Relaxed structures from a DFT study of the aqueous cleavage of the Ge-H bond of GeH(GeH3)2-H (a cluster model of germanium) by HF2⁻ with NH4⁺; 3 further explicit waters, its parts already together

They can include metastable forms and fragments. Learned potentials proposed many of the starting structures.

The reactants' complex (2 F, 3 Ge, 19 H, 1 N and 3 O atoms, singlet), relaxed in B3LYP-D4 in a continuum of water:
28
pbc="F F F"
Ge -1.008 -0.525 2.615
Ge -1.038 1.245 0.943
Ge -3.1 1.215 -0.355
H 0.169 1.1 -0.001
F 3.025 1.792 -0.55
F 2.204 0.357 -2.159
N 1.712 -1.616 -0.291
O -0.378 0.095 -2.835
O 2.649 0.244 1.697
O -0.988 -1.954 -1.096
H 0.233 -0.41 3.528
H -0.988 -1.916 1.951
H -2.264 -0.439 3.509
H -0.904 2.613 1.653
H -2.904 1.913 -1.72
H -4.234 1.94 0.4
H -3.557 -0.234 -0.625
H 2.642 1.151 -1.308
H 0.692 -1.813 -0.392
H 1.919 -1.09 0.581
H 2.242 -2.493 -0.305
H 1.995 -1.008 -1.089
H -0.859 0.906 -2.609
H 0.562 0.275 -2.59
H 1.945 0.612 2.253
H 2.779 0.902 0.98
H -1.662 -1.663 -0.464
H -0.882 -1.197 -1.724

The products' complex (2 F, 3 Ge, 19 H, 1 N and 3 O atoms, singlet), relaxed in B3LYP-D4 in a continuum of water:
28
pbc="F F F"
Ge 0.783 -2.018 0.656
Ge -1.471 -1.633 -0.187
Ge -2.3 0.449 -1.147
H 2.834 1.715 2.703
F -1.003 -2.279 -2.041
F -1.996 -1.038 1.701
N -0.705 1.187 2.415
O 0.535 2.355 0.185
O 0.849 -0.852 -3.229
O 2.079 0.763 -1.405
H 1.329 -0.759 1.358
H 0.746 -3.154 1.703
H 1.769 -2.422 -0.459
H -2.476 -2.793 -0.055
H -2.659 1.486 -0.063
H -1.264 1.074 -2.101
H -3.576 0.155 -1.97
H 0.157 -1.419 -2.797
H -1.352 1.875 2.813
H 0.015 0.97 3.112
H -0.247 1.592 1.562
H -1.231 0.309 2.163
H -0.143 2.737 -0.392
H 2.603 0.177 -0.838
H 2.554 1.095 2.362
H 1.49 -1.476 -3.601
H 1.625 0.156 -2.046
H 1.057 1.75 -0.402
